Relaxed surfaces of P2Zr4Te4Ga (P2/m)

Miller indices refer to the conventional cell with roughly a = 6.6 Å, b = 3.8 Å, c = 10.7 Å, beta = 90.4°. A slab's termination, or an adsorbate's site, needn't be the most stable one. Unless it was free, the lattice is the bulk crystal's, which may come from another functional.

A (001) slab with O added as an adsorbate (2 Ga, 1 O, 4 P, 8 Te and 8 Zr atoms), relaxed in RPBE with the first 13 atoms held:
23
Lattice="6.7443 0 0 0 7.8138 0 0 0 26.1257" pbc="T T F"
Ga 6.73 0 6.602
Te 2.28 0 8.486
Te 5.597 1.987 8.49
Te 2.241 3.907 8.494
Te 5.597 5.827 8.49
Zr 4.525 0 10.419
Zr 1.122 1.963 10.402
Zr 4.46 3.907 10.445
Zr 1.122 5.851 10.402
P 0.012 0 11.809
P 3.372 1.953 11.813
P 6.732 3.907 11.817
P 3.372 5.86 11.813
Zr 5.615 1.934 13.236
Zr 2.198 3.912 13.187
Zr 5.637 5.753 13.163
Zr 2.765 0.07 13.549
O 4.244 1.179 14.502
Te 1.139 5.887 15.045
Te 1.069 1.891 15.173
Te 4.374 3.988 15.444
Te 4.503 6.811 15.661
Ga 0.259 3.937 17.081

A (001) slab with O added as an adsorbate (2 Ga, 1 O, 4 P, 8 Te and 8 Zr atoms), relaxed in RPBE with the first 13 atoms held:
23
Lattice="6.7443 0 0 0 7.8138 0 0 0 26.1257" pbc="T T F"
Ga 6.73 0 6.602
Te 2.28 0 8.486
Te 5.597 1.987 8.49
Te 2.241 3.907 8.494
Te 5.597 5.827 8.49
Zr 4.525 0 10.419
Zr 1.122 1.963 10.402
Zr 4.46 3.907 10.445
Zr 1.122 5.851 10.402
P 0.012 0 11.809
P 3.372 1.953 11.813
P 6.732 3.907 11.817
P 3.372 5.86 11.813
Zr 2.346 0 13.32
Zr 5.637 1.955 13.338
Zr 2.202 3.907 13.255
Zr 5.637 5.859 13.338
O 0.081 0 13.493
Te 4.484 3.907 15.163
Te 4.398 0 15.294
Te 1.202 2.048 15.301
Te 1.202 5.766 15.301
Ga 0.017 3.907 17.236

A (001) slab with O added as an adsorbate (2 Ga, 1 O, 4 P, 8 Te and 8 Zr atoms), relaxed in RPBE with the first 13 atoms held:
23
Lattice="6.7443 0 0 0 7.8138 0 0 0 26.1257" pbc="T T F"
Ga 6.73 0 6.602
Te 2.28 0 8.486
Te 5.597 1.987 8.49
Te 2.241 3.907 8.494
Te 5.597 5.827 8.49
Zr 4.525 0 10.419
Zr 1.122 1.963 10.402
Zr 4.46 3.907 10.445
Zr 1.122 5.851 10.402
P 0.012 0 11.809
P 3.372 1.953 11.813
P 6.732 3.907 11.817
P 3.372 5.86 11.813
Zr 5.603 1.975 13.225
Zr 2.225 3.907 13.155
Zr 5.603 5.838 13.225
Zr 2.285 0 13.315
O 1.203 0 14.86
Te 4.418 3.907 15.09
Te 4.608 0 15.15
Te 0.996 2.431 15.438
Te 0.996 5.383 15.438
Ga 6.103 3.907 17.539

A (001) slab (2 Ga, 4 P, 8 Te and 8 Zr atoms), relaxed in RPBE with the first 13 atoms held:
22
Lattice="6.7443 0 0 0 7.8138 0 0 0 26.1257" pbc="T T F"
Ga 6.73 0 6.602
Te 2.28 0 8.486
Te 5.597 1.987 8.49
Te 2.241 3.907 8.494
Te 5.597 5.827 8.49
Zr 4.525 0 10.419
Zr 1.122 1.963 10.402
Zr 4.46 3.907 10.445
Zr 1.122 5.851 10.402
P 0.012 0 11.809
P 3.372 1.953 11.813
P 6.732 3.907 11.817
P 3.372 5.86 11.813
Zr 2.285 0 13.177
Zr 5.625 1.946 13.223
Zr 2.223 3.907 13.208
Zr 5.625 5.868 13.223
Te 4.509 0 15.13
Te 1.152 1.919 15.135
Te 4.472 3.907 15.143
Te 1.152 5.895 15.135
Ga 0.028 3.907 17.032
